Relaxed point defects in SnMgGa2Li4O8 (P43)

Each is one defect in a periodic cell, named by the atoms that it adds and removes. Nearby atoms may have rearranged, and its site needn't be the most stable one. Unless it was free, the lattice is the bulk crystal's, which may come from another functional.

One interstitial H atom (Ga16HLi32Mg8O64Sn8, charge +1), loosely relaxed in r2SCAN:
129
Lattice="-8.4053 -8.4053 0 8.4053 -8.4053 0 0 -8.4053 8.4126" pbc="T T T"
O 1.155 -13.525 0.031
Li -3.149 -11.567 0.047
Li 5.21 -11.474 0.018
O 1.058 -9.572 0
Mg 7.409 -9.438 0.04
O -1.041 -7.36 0.038
Sn 5.271 -7.363 0
O 7.294 -7.362 0.038
O 1.145 -5.102 0.041
O 3.121 -11.637 0.053
Mg -0.977 -9.509 0.053
O -3.084 -9.401 0.078
O 5.265 -9.426 0.08
O 3.115 -3.214 0.059
Li 1.323 -7.661 0.179
Li -1.239 -5 0.224
O 3.137 -13.572 1.986
O -7.218 -11.587 2.027
O 1.193 -11.606 2.022
Ga -5.202 -11.54 2.044
O -3.101 -7.437 2.026
O 3.142 -5.149 1.995
Li 0.938 -17.822 2.07
Mg -1.043 -15.814 2.134
Li 3.09 -15.779 2.111
O 1.037 -15.705 2.144
Sn 1.034 -13.684 2.11
Li -3.121 -13.637 2.128
Ga 3.204 -11.557 2.053
Li -1.085 -11.523 2.091
Li 7.34 -11.455 2.124
O 3.286 -9.562 2.138
O -5.102 -9.536 2.131
Ga -3.049 -9.482 2.099
Li 0.932 -9.489 2.133
Ga 5.337 -9.486 2.091
O -1.137 -9.432 2.078
O 7.25 -9.449 2.086
O 5.243 -7.453 2.056
O 1.052 -7.299 2.146
Sn 1.048 -5.266 2.11
O -1.027 -13.673 2.182
Li 5.235 -13.677 2.196
O -3.22 -11.5 2.159
O 5.179 -11.52 2.16
Mg -1.018 -7.413 2.21
Li 3.175 -7.339 2.154
O -1.023 -5.282 2.182
Li -1.002 -17.821 4.104
Li -3.139 -15.697 4.109
Ga -3.145 -11.595 4.15
Ga 5.256 -11.606 4.147
O -5.154 -11.529 4.092
O 3.246 -11.548 4.097
O -3.191 -9.573 4.124
O 5.212 -9.595 4.125
Li 1.052 -19.938 4.21
Sn 3.125 -17.834 4.212
O -1.065 -15.664 4.157
Li -5.245 -13.664 4.245
Ga -1.081 -13.744 4.189
O 0.94 -13.657 4.169
O -1.154 -11.687 4.24
O 7.257 -11.683 4.236
Li 1.041 -11.543 4.218
O 1.112 -9.443 4.249
Sn 3.134 -9.449 4.211
Li -1.023 -9.341 4.221
Li -3.087 -7.326 4.242
O -1.04 -7.251 4.212
Ga -1.077 -5.338 4.203
O 0.951 -5.244 4.163
O 1.1 -17.844 4.251
O -5.26 -15.783 4.29
Mg 0.979 -15.766 4.259
O 3.113 -15.774 4.298
Li 3.141 -13.678 4.263
O -3.109 -13.578 4.261
O 5.3 -13.584 4.267
Mg 1.002 -7.361 4.255
Li -1.19 -16.001 5.99
Ga -3.188 -13.658 6.244
O -1.189 -13.622 6.235
O 7.22 -13.614 6.228
O -3.135 -11.65 6.2
O 5.272 -11.65 6.196
Li 3.127 -19.97 6.329
Sn -1.035 -19.946 6.31
Li -3.164 -17.909 6.325
O -5.241 -17.75 6.271
O 3.152 -17.75 6.272
O -7.255 -15.761 6.293
O 1.113 -15.763 6.335
Ga -5.351 -15.73 6.286
Ga 3.041 -15.72 6.305
O 5.108 -15.655 6.344
Li -7.329 -13.717 6.295
Li 1.053 -13.719 6.312
Ga 5.199 -13.662 6.255
Li 3.119 -11.572 6.347
Sn -1.033 -11.532 6.315
O -1.04 -9.508 6.349
Li -3.121 -9.424 6.3
Li -0.925 -7.368 6.3
O 1.027 -19.94 6.395
O -1.045 -17.917 6.367
Mg 1.038 -17.799 6.36
O -3.24 -15.668 6.353
O -5.158 -13.713 6.372
O 3.217 -13.698 6.373
O 1.023 -11.536 6.4
Mg 1.039 -9.397 6.352
H -0.493 -15.299 7.805
O -5.236 -15.625 8.324
O 3.197 -15.618 8.339
O -3.224 -13.692 8.311
O 5.156 -13.672 8.3
Li -1.032 -22.091 8.408
Ga 3.141 -22.01 8.355
O -0.946 -19.979 8.37
Ga 1.088 -19.888 8.401
Li 3.156 -17.964 8.367
Li -5.342 -17.9 8.394
Li -7.391 -15.867 8.384
Sn -3.194 -15.775 8.41
Ga 3.145 -13.598 8.357
O -0.963 -11.535 8.38
Ga 1.083 -11.459 8.404
O 1.044 -9.55 8.399

One interstitial H atom (Ga16HLi32Mg8O64Sn8, charge -1), loosely relaxed in r2SCAN:
129
Lattice="-8.4053 -8.4053 0 8.4053 -8.4053 0 0 -8.4053 8.4126" pbc="T T T"
O 1.14 -13.522 0.034
Li 5.236 -11.526 0.036
Mg -0.984 -9.419 0.039
Mg 7.409 -9.435 0.042
Sn 5.26 -7.365 0.008
O 7.282 -7.359 0.043
Sn -3.068 -7.337 0.025
O 1.162 -5.055 0.032
O 3.068 -11.609 0.065
Li -3.154 -11.545 0.086
O -3.158 -9.605 0.123
O 5.259 -9.424 0.084
O 3.103 -3.214 0.068
Li 1.385 -7.8 0.432
O 3.126 -13.56 2.001
O -7.24 -11.592 2.033
O 1.169 -11.607 2.045
Ga 3.191 -11.556 2.045
O 3.127 -5.15 1.998
Li 0.97 -17.813 2.063
Mg -1.052 -15.812 2.142
O 1.025 -15.707 2.147
Sn 1.034 -13.686 2.106
Li -3.129 -13.616 2.147
Ga -5.22 -11.536 2.056
Li -1.115 -11.506 2.076
Li 7.297 -11.503 2.06
O 3.278 -9.563 2.14
Ga -3.079 -9.456 2.078
Ga 5.326 -9.49 2.096
O -1.138 -9.423 2.075
O 7.239 -9.446 2.084
Li -5.237 -7.365 2.099
O 5.235 -7.449 2.063
Sn 1.021 -5.269 2.09
O -1.034 -13.677 2.179
Li 5.227 -13.75 2.173
O -3.24 -11.516 2.185
O 5.169 -11.513 2.164
O -5.176 -9.56 2.151
Li 0.868 -9.567 2.201
Mg -1.047 -7.406 2.161
O 1.082 -7.291 2.23
Li 3.199 -7.273 2.241
O -1.041 -5.301 2.175
O -3.214 -7.515 2.296
Li -1.025 -17.791 4.136
Ga -3.157 -11.584 4.147
Ga 5.244 -11.604 4.144
O -5.192 -11.527 4.102
O 3.232 -11.544 4.098
O -3.209 -9.601 4.149
O 5.202 -9.598 4.116
Li 1.023 -19.929 4.2
Sn 3.116 -17.827 4.213
Li -3.153 -15.682 4.166
O -1.07 -15.653 4.17
Ga -1.1 -13.731 4.192
O 0.932 -13.653 4.163
O -3.118 -13.547 4.239
O -1.142 -11.67 4.232
O 7.238 -11.681 4.238
Li 1.03 -11.552 4.233
Sn 3.125 -9.439 4.213
Li -1.051 -9.321 4.209
Li -3.088 -7.348 4.221
O -1.033 -7.247 4.221
Ga -1.09 -5.339 4.2
O 0.926 -5.223 4.157
O 1.085 -17.839 4.263
Mg 0.967 -15.765 4.251
O 3.087 -15.77 4.32
Li 3.138 -13.691 4.251
Li -5.283 -13.637 4.264
O 5.289 -13.579 4.27
O 1.096 -9.456 4.256
Mg 0.994 -7.356 4.267
O 3.095 -7.38 4.255
Li -1.268 -15.904 6.091
O -3.352 -15.601 6.145
O -1.195 -13.594 6.212
O 7.204 -13.608 6.235
O -3.142 -11.604 6.153
O 5.256 -11.65 6.19
Li 3.097 -19.991 6.306
Sn -1.056 -19.931 6.317
O -5.255 -17.766 6.266
O 3.142 -17.745 6.277
O -7.251 -15.761 6.291
Ga -5.325 -15.707 6.29
O 1.136 -15.744 6.28
Ga 3.04 -15.715 6.309
Li -7.312 -13.702 6.282
O -5.241 -13.66 6.322
Li 1.041 -13.708 6.306
Ga 5.193 -13.657 6.253
Ga -3.237 -13.643 6.252
Sn -1.049 -11.521 6.312
Li -3.137 -9.448 6.293
Li -0.92 -7.366 6.304
O 1.001 -19.934 6.381
Li -3.205 -17.895 6.434
O -1.059 -17.906 6.357
Mg 1.025 -17.787 6.367
O 5.1 -15.651 6.354
O 3.218 -13.689 6.372
Li 3.116 -11.555 6.353
O 1.017 -11.521 6.391
O -1.043 -9.495 6.357
Mg 1.043 -9.39 6.358
H 0.185 -15.6 7.598
O -3.324 -13.436 8.211
Li 3.161 -18.015 8.333
O -0.456 -15.753 8.338
O -5.243 -15.583 8.302
O 3.188 -15.607 8.339
O 5.146 -13.672 8.306
Ga -5.249 -13.594 8.331
Li -1.035 -22.09 8.41
O -0.943 -19.975 8.372
Ga 1.072 -19.899 8.401
O 1.08 -18.018 8.41
Li -5.249 -17.898 8.396
Li -7.322 -15.873 8.389
Li -1.093 -13.67 8.408
Ga 3.132 -13.587 8.358
O -0.952 -11.544 8.37
Ga 1.077 -11.449 8.406
O 1.043 -9.542 8.403

One interstitial H atom (Ga16HLi32Mg8O64Sn8, atomic moments summing to 0.9 μB), loosely relaxed in r2SCAN:
129
Lattice="-8.4053 -8.4053 0 8.4053 -8.4053 0 0 -8.4053 8.4126" pbc="T T T"
O 1.149 -13.514 0.033
Li 5.239 -11.536 0.039
Sn 5.275 -7.367 0
O 7.295 -7.365 0.039
Li -1.041 -5.261 0.002
O 1.151 -5.112 0.04
Mg -0.996 -1.045 0.046
O 3.098 -11.617 0.06
Li -3.157 -11.545 0.058
O -3.116 -9.509 0.116
Mg -0.969 -9.453 0.081
O 5.269 -9.427 0.082
O 3.102 -3.232 0.064
O -0.688 -7.377 0.226
H 0.071 -7.35 0.891
O 3.133 -13.552 1.996
O 1.182 -11.593 2.029
Ga 3.194 -11.542 2.048
O 3.112 -5.175 1.993
O 1.168 -3.197 2.029
Li 0.946 -17.837 2.073
Mg -1.038 -15.814 2.142
O 1.042 -15.703 2.138
Li -3.128 -13.655 2.147
Sn 1.037 -13.676 2.104
Li 5.258 -13.625 2.127
Ga -5.217 -11.567 2.052
Li -1.086 -11.514 2.096
Li 7.306 -11.488 2.089
O -5.139 -9.579 2.134
Ga -3.077 -9.511 2.092
O -1.157 -9.452 2.132
Li 0.925 -9.457 2.116
O 3.279 -9.549 2.139
Ga 5.333 -9.481 2.095
O 7.246 -9.448 2.091
O -3.194 -7.489 2.135
O 5.246 -7.45 2.054
Li -5.264 -7.363 2.099
Li 3.142 -7.356 2.128
Sn 1.011 -5.268 2.114
O -1.024 -13.681 2.184
O -3.238 -11.539 2.172
O 5.173 -11.506 2.169
O 0.988 -7.3 2.155
O -1.054 -5.292 2.222
Mg -1.183 -7.428 2.329
O -5.174 -11.552 4.094
O 3.239 -11.533 4.098
O -3.2 -9.612 4.131
O 5.203 -9.58 4.126
Li 1.027 -19.938 4.213
O 1.104 -17.851 4.24
Sn 3.13 -17.857 4.2
Li -1.026 -17.752 4.159
Mg 1.006 -15.771 4.228
Li -3.105 -15.717 4.18
O -1.036 -15.662 4.186
Li 5.258 -15.709 4.233
Li -5.263 -13.682 4.248
Ga -1.082 -13.749 4.194
O 0.953 -13.653 4.163
Li 3.156 -13.66 4.234
O -1.145 -11.697 4.248
Ga -3.151 -11.614 4.152
Ga 5.249 -11.589 4.155
Li 1.033 -11.537 4.214
Li -1.031 -9.394 4.228
Sn 3.119 -9.433 4.213
Ga -1.09 -5.319 4.232
O 0.932 -5.248 4.169
O 3.141 -15.787 4.272
O -3.107 -13.579 4.254
O 5.29 -13.566 4.28
O 7.246 -11.668 4.255
O 1.092 -9.446 4.254
Mg 0.973 -7.365 4.278
O 3.079 -7.375 4.255
O -1.064 -7.241 4.279
Li -0.935 -15.803 6.197
O -3.354 -15.641 6.214
O -1.187 -13.633 6.234
O -3.136 -11.653 6.182
O 5.263 -11.633 6.204
Li 3.123 -19.989 6.327
Sn -1.049 -19.912 6.331
O -5.258 -17.76 6.268
Li -3.137 -17.814 6.319
Mg 1.047 -17.821 6.332
O 3.167 -17.757 6.257
O -7.265 -15.765 6.307
O 1.181 -15.773 6.26
Ga -5.356 -15.716 6.288
Ga 3.097 -15.724 6.255
O 5.122 -15.648 6.341
Li -7.325 -13.701 6.301
Ga -3.218 -13.674 6.253
Li 1.095 -13.704 6.269
Ga 5.202 -13.642 6.265
O 7.211 -13.588 6.252
Sn -1.04 -11.551 6.325
Li -3.129 -9.465 6.304
Li -0.938 -7.376 6.313
O 1.014 -19.935 6.383
O -1.035 -17.884 6.378
O -5.21 -13.682 6.352
O 3.226 -13.696 6.365
O 1.022 -11.543 6.398
Li 3.131 -11.545 6.357
O -1.043 -9.525 6.361
Mg 1.036 -9.4 6.361
Li 1.294 -15.961 8.157
O -5.236 -15.61 8.327
O 3.203 -15.622 8.314
O 5.151 -13.675 8.306
Ga -5.259 -13.6 8.345
O -3.279 -13.574 8.278
Li -1.025 -22.085 8.408
O -0.937 -19.96 8.385
Ga 1.088 -19.875 8.399
O 1.079 -17.972 8.387
Li -5.303 -17.906 8.393
Li 3.132 -17.945 8.374
Li -7.359 -15.882 8.399
Sn -3.141 -15.778 8.403
Ga 3.139 -13.607 8.357
O -0.949 -11.57 8.382
Ga 1.079 -11.469 8.404
O 1.041 -9.56 8.406

One interstitial H atom (Ga16HLi32Mg8O64Sn8, charge +1), loosely relaxed in HSE06:
129
Lattice="-8.4053 -8.4053 0 8.4053 -8.4053 0 0 -8.4053 8.4126" pbc="T T T"
O 1.158 -13.523 0.038
Li 5.207 -11.471 0.02
O 1.06 -9.581 0.001
O -1.054 -7.361 0.037
Sn 5.273 -7.362 0
O 7.289 -7.362 0.035
O 1.149 -5.1 0.05
Mg -0.998 -1.033 0.036
Li -3.151 -11.565 0.051
O 3.119 -11.641 0.058
Mg -0.977 -9.507 0.05
O -3.084 -9.389 0.083
O 5.264 -9.419 0.085
O 3.112 -3.216 0.068
Li 1.33 -7.672 0.181
Li -1.248 -4.991 0.23
O 3.13 -13.57 1.984
O -7.215 -11.594 2.024
O 1.193 -11.613 2.018
Ga -5.204 -11.538 2.049
O -3.099 -7.439 2.015
O 3.135 -5.144 1.995
Li 0.934 -17.82 2.068
Mg -1.042 -15.811 2.13
Li 3.086 -15.78 2.112
O 1.038 -15.697 2.143
Sn 1.035 -13.684 2.109
Li -3.119 -13.634 2.13
Ga 3.201 -11.557 2.057
Li -1.089 -11.521 2.091
Li 7.336 -11.45 2.122
O 3.288 -9.567 2.146
O -5.1 -9.538 2.142
Ga -3.053 -9.481 2.101
Li 0.924 -9.491 2.134
Ga 5.335 -9.485 2.091
O -1.146 -9.431 2.078
O 7.243 -9.449 2.085
O 5.243 -7.456 2.051
O 1.054 -7.289 2.144
Sn 1.047 -5.266 2.106
O -1.019 -13.67 2.187
Li 5.231 -13.678 2.202
O -3.225 -11.494 2.164
O 5.172 -11.516 2.165
Mg -1.017 -7.409 2.205
Li 3.176 -7.338 2.155
O -1.015 -5.279 2.186
Li -0.997 -17.818 4.098
Li -3.136 -15.695 4.106
Ga 5.255 -11.606 4.15
O -5.149 -11.52 4.093
O 3.247 -11.542 4.099
O -3.198 -9.575 4.119
O 5.206 -9.599 4.122
Li 1.052 -19.937 4.209
O 1.112 -17.846 4.247
Sn 3.128 -17.837 4.212
O -1.064 -15.655 4.157
Li -5.243 -13.664 4.246
Ga -1.079 -13.739 4.19
O 0.937 -13.656 4.16
O -1.16 -11.686 4.249
O 7.253 -11.682 4.241
Ga -3.145 -11.596 4.153
Li 1.04 -11.544 4.22
Sn 3.135 -9.45 4.211
O 1.119 -9.445 4.246
Li -1.024 -9.336 4.22
Li -3.082 -7.324 4.241
O -1.038 -7.242 4.209
Ga -1.074 -5.334 4.204
O 0.949 -5.244 4.153
O -5.257 -15.791 4.294
Mg 0.984 -15.767 4.258
O 3.12 -15.785 4.299
Li 3.14 -13.68 4.268
O -3.106 -13.575 4.266
O 5.306 -13.58 4.271
Mg 1.006 -7.362 4.252
Li -1.192 -16.009 5.98
Ga -3.185 -13.659 6.247
O -1.191 -13.613 6.231
O 7.22 -13.607 6.223
O -3.13 -11.654 6.2
O 5.28 -11.652 6.198
Li 3.126 -19.972 6.331
Sn -1.034 -19.945 6.308
Li -3.166 -17.91 6.327
O -5.241 -17.746 6.264
O 3.155 -17.749 6.26
O -7.248 -15.76 6.292
O 1.128 -15.765 6.331
Ga -5.35 -15.73 6.284
Ga 3.045 -15.721 6.303
O 5.11 -15.65 6.349
Li -7.328 -13.72 6.293
Li 1.052 -13.728 6.315
Ga 5.202 -13.663 6.258
Sn -1.036 -11.534 6.315
O -1.042 -9.52 6.344
Li -3.119 -9.422 6.298
Li -0.918 -7.37 6.296
O 1.019 -19.941 6.398
O -1.045 -17.927 6.361
Mg 1.039 -17.798 6.358
O -3.238 -15.663 6.364
O -5.152 -13.718 6.376
O 3.225 -13.703 6.377
Li 3.116 -11.577 6.35
O 1.013 -11.537 6.405
Mg 1.036 -9.4 6.352
H -0.503 -15.285 7.803
O -5.228 -15.622 8.32
O 3.202 -15.618 8.337
O -3.23 -13.701 8.312
O 5.15 -13.676 8.3
Li -1.032 -22.091 8.408
Ga 3.139 -22.009 8.358
O -0.943 -19.977 8.361
Ga 1.088 -19.89 8.399
Li 3.157 -17.968 8.362
Li -5.346 -17.903 8.395
Li -7.39 -15.875 8.383
Sn -3.192 -15.772 8.409
Ga 3.142 -13.6 8.357
O -0.964 -11.535 8.37
Ga 1.079 -11.464 8.404
O 1.045 -9.56 8.401

One interstitial H atom (Ga16HLi32Mg8O64Sn8, charge -1), loosely relaxed in HSE06:
129
Lattice="-8.4053 -8.4053 0 8.4053 -8.4053 0 0 -8.4053 8.4126" pbc="T T T"
O 1.143 -13.519 0.043
Li 5.233 -11.535 0.038
Mg -0.981 -9.42 0.036
Mg 7.405 -9.435 0.04
Sn 5.256 -7.364 0.011
O 7.272 -7.358 0.041
Sn -3.078 -7.336 0.028
O 1.17 -5.051 0.04
O 3.06 -11.61 0.07
Li -3.157 -11.532 0.09
O -3.167 -9.585 0.129
O 5.254 -9.42 0.086
O 3.101 -3.219 0.072
Li 1.377 -7.81 0.44
O 3.122 -13.557 1.998
O 1.171 -11.614 2.043
Ga 3.189 -11.555 2.048
O 3.12 -5.148 2.001
O 1.163 -3.197 2.03
Li 0.964 -17.814 2.063
Mg -1.054 -15.809 2.14
O 1.027 -15.696 2.143
Sn 1.036 -13.683 2.108
Ga -5.224 -11.538 2.059
Li -1.118 -11.502 2.075
Li 7.293 -11.501 2.058
O 3.278 -9.567 2.146
Ga -3.081 -9.455 2.082
Ga 5.322 -9.485 2.095
O -1.144 -9.419 2.073
O 7.23 -9.445 2.084
Li -5.24 -7.367 2.108
O 5.232 -7.448 2.06
Sn 1.023 -5.271 2.091
O -1.024 -13.673 2.182
Li 5.226 -13.742 2.183
Li -3.128 -13.61 2.152
O -3.245 -11.51 2.192
O 5.164 -11.507 2.168
O -5.178 -9.566 2.157
Li 0.858 -9.569 2.202
Mg -1.043 -7.404 2.168
O 1.083 -7.281 2.233
Li 3.196 -7.272 2.247
O -1.036 -5.304 2.175
O -3.219 -7.519 2.282
Li -1.025 -17.785 4.134
Ga 5.247 -11.602 4.146
O -5.189 -11.52 4.1
O 3.24 -11.537 4.098
O -3.216 -9.605 4.144
O 5.195 -9.599 4.11
O 0.922 -5.223 4.149
Li 1.023 -19.928 4.198
Sn 3.116 -17.832 4.214
Mg 0.973 -15.765 4.249
Li -3.151 -15.677 4.176
O -1.07 -15.644 4.172
Ga -1.096 -13.727 4.192
O 0.933 -13.653 4.155
O -3.112 -13.539 4.241
O -1.141 -11.672 4.238
O 7.237 -11.685 4.245
Ga -3.155 -11.582 4.151
Li 1.032 -11.552 4.231
Sn 3.125 -9.442 4.21
Li -1.051 -9.317 4.209
Li -3.086 -7.347 4.209
O -1.032 -7.241 4.225
Ga -1.086 -5.338 4.201
O 1.093 -17.841 4.258
O 3.096 -15.78 4.32
Li 3.144 -13.693 4.253
Li -5.283 -13.635 4.267
O 5.297 -13.573 4.277
O 1.106 -9.459 4.252
Mg 0.999 -7.358 4.265
O 3.097 -7.391 4.258
Li -1.261 -15.905 6.088
O -3.134 -11.603 6.149
O -3.357 -15.591 6.161
Ga -3.24 -13.635 6.249
O -1.2 -13.591 6.21
O 7.205 -13.603 6.233
O 5.265 -11.654 6.19
Li 3.092 -19.993 6.304
Sn -1.057 -19.932 6.314
O -5.252 -17.761 6.257
O 3.143 -17.748 6.268
O -7.242 -15.763 6.294
Ga -5.323 -15.705 6.284
O 1.156 -15.745 6.268
Ga 3.045 -15.719 6.305
Li -7.31 -13.704 6.279
O -5.243 -13.661 6.321
Li 1.046 -13.715 6.302
Ga 5.198 -13.658 6.258
Sn -1.049 -11.522 6.31
Li -3.136 -9.449 6.289
Li -0.911 -7.368 6.303
O 0.99 -19.935 6.382
Li -3.208 -17.9 6.431
O -1.068 -17.913 6.357
Mg 1.023 -17.785 6.364
O 5.102 -15.648 6.358
O 3.227 -13.692 6.379
Li 3.116 -11.558 6.355
O 1.009 -11.525 6.394
O -1.043 -9.504 6.354
Mg 1.044 -9.396 6.355
H 0.182 -15.594 7.597
O -3.335 -13.443 8.203
Li 3.157 -18.021 8.329
O -0.459 -15.762 8.338
O -5.22 -15.582 8.302
O 3.184 -15.61 8.341
O 5.144 -13.675 8.308
Ga -5.254 -13.587 8.327
Li -1.033 -22.09 8.408
O -0.943 -19.974 8.362
Ga 1.068 -19.898 8.4
O 1.082 -18.024 8.412
Li -5.256 -17.908 8.396
Li -7.317 -15.879 8.389
Li -1.082 -13.677 8.402
Ga 3.134 -13.589 8.361
O -0.951 -11.544 8.36
Ga 1.075 -11.455 8.406
O 1.043 -9.55 8.403

One interstitial H atom (Ga16HLi32Mg8O64Sn8, atomic moments summing to 0.9 μB), loosely relaxed in HSE06:
129
Lattice="-8.4053 -8.4053 0 8.4053 -8.4053 0 0 -8.4053 8.4126" pbc="T T T"
Li -1.035 -13.683 -0.001
O 1.152 -13.521 0.042
Li 5.203 -11.514 0.019
O 1.075 -9.602 0.004
O -0.72 -7.382 0.039
Sn 5.265 -7.364 0.004
O 7.28 -7.364 0.041
O 1.172 -5.081 0.047
Mg -0.999 -1.037 0.039
O 3.091 -11.625 0.063
Li -3.157 -11.533 0.065
O -3.119 -9.491 0.112
Mg -0.976 -9.48 0.052
O 5.261 -9.421 0.088
Li -1.222 -5.09 0.147
O 3.109 -3.217 0.068
Li 1.337 -7.729 0.294
O 3.126 -13.564 1.992
O -7.227 -11.598 2.025
O 1.186 -11.617 2.031
O 3.132 -5.141 2
Li 0.948 -17.816 2.064
Mg -1.048 -15.812 2.137
Li 3.118 -15.777 2.109
O 1.032 -15.698 2.146
Sn 1.035 -13.687 2.111
Li -3.125 -13.62 2.14
Ga 3.196 -11.557 2.054
Ga -5.212 -11.533 2.053
Li -1.092 -11.511 2.092
Li 7.324 -11.472 2.101
O 3.283 -9.569 2.147
O -5.137 -9.545 2.149
Ga -3.059 -9.472 2.1
Ga 5.33 -9.49 2.094
O 7.239 -9.45 2.086
O -1.137 -9.433 2.085
O -3.14 -7.473 2.127
O 5.239 -7.458 2.053
Sn 1.039 -5.269 2.102
O -1.021 -13.672 2.185
Li 5.22 -13.703 2.196
O -3.234 -11.499 2.178
O 5.168 -11.514 2.169
Li 0.907 -9.519 2.158
Mg -1.01 -7.41 2.181
O 1.087 -7.287 2.193
Li 3.18 -7.32 2.191
O -1.022 -5.286 2.177
Li -1.005 -17.808 4.112
Li -3.154 -15.682 4.142
Ga 5.251 -11.606 4.148
O -5.172 -11.517 4.096
O 3.243 -11.542 4.101
O -3.208 -9.582 4.13
O 5.2 -9.603 4.118
Li 1.044 -19.936 4.213
Sn 3.118 -17.832 4.214
O -1.07 -15.652 4.164
Ga -1.089 -13.734 4.19
O 0.935 -13.655 4.161
O -3.112 -13.553 4.249
O -1.15 -11.678 4.242
O 7.245 -11.683 4.244
Ga -3.151 -11.586 4.152
Li 1.036 -11.548 4.223
O 1.115 -9.454 4.25
Sn 3.13 -9.449 4.209
Li -1.024 -9.335 4.208
Li -3.085 -7.33 4.197
O -1.032 -7.242 4.211
Ga -1.078 -5.337 4.199
O 0.937 -5.231 4.153
O 1.097 -17.838 4.258
Mg 0.973 -15.762 4.264
O 3.105 -15.779 4.313
Li -5.259 -13.652 4.251
Li 3.132 -13.68 4.271
O 5.301 -13.578 4.273
Mg 1.003 -7.36 4.257
O 3.118 -7.391 4.27
Li -1.263 -15.969 6.01
O -3.316 -15.628 6.229
Ga -3.215 -13.646 6.245
O -1.2 -13.601 6.216
O 7.214 -13.605 6.226
O 5.273 -11.657 6.193
O -3.133 -11.627 6.173
Li 3.107 -19.979 6.319
Sn -1.045 -19.939 6.312
O -5.247 -17.756 6.258
O 3.145 -17.743 6.267
O -7.247 -15.762 6.29
Ga -5.339 -15.716 6.276
O 1.13 -15.749 6.324
Ga 3.041 -15.718 6.312
Li -7.319 -13.713 6.286
O -5.202 -13.684 6.347
Li 1.04 -13.724 6.322
Ga 5.202 -13.666 6.258
Li 3.113 -11.574 6.349
Sn -1.041 -11.53 6.311
Li -3.124 -9.429 6.291
Li -0.917 -7.372 6.294
O 1.004 -19.935 6.39
Li -3.191 -17.915 6.359
O -1.061 -17.917 6.362
Mg 1.026 -17.787 6.367
O 5.107 -15.652 6.358
O 3.228 -13.698 6.38
O 1.013 -11.534 6.4
O -1.041 -9.513 6.351
Mg 1.041 -9.399 6.353
H -0.16 -15.45 7.729
O -5.234 -15.602 8.309
O 3.199 -15.616 8.344
O 5.152 -13.679 8.306
Ga -5.258 -13.596 8.341
O -3.28 -13.558 8.258
O -0.941 -19.977 8.362
Ga 1.081 -19.896 8.399
Li 3.153 -17.987 8.356
Li -5.313 -17.909 8.393
Li -7.362 -15.874 8.381
Sn -3.153 -15.772 8.409
Ga 3.147 -13.595 8.363
O -0.955 -11.548 8.367
Ga 1.079 -11.463 8.403
O 1.043 -9.558 8.401
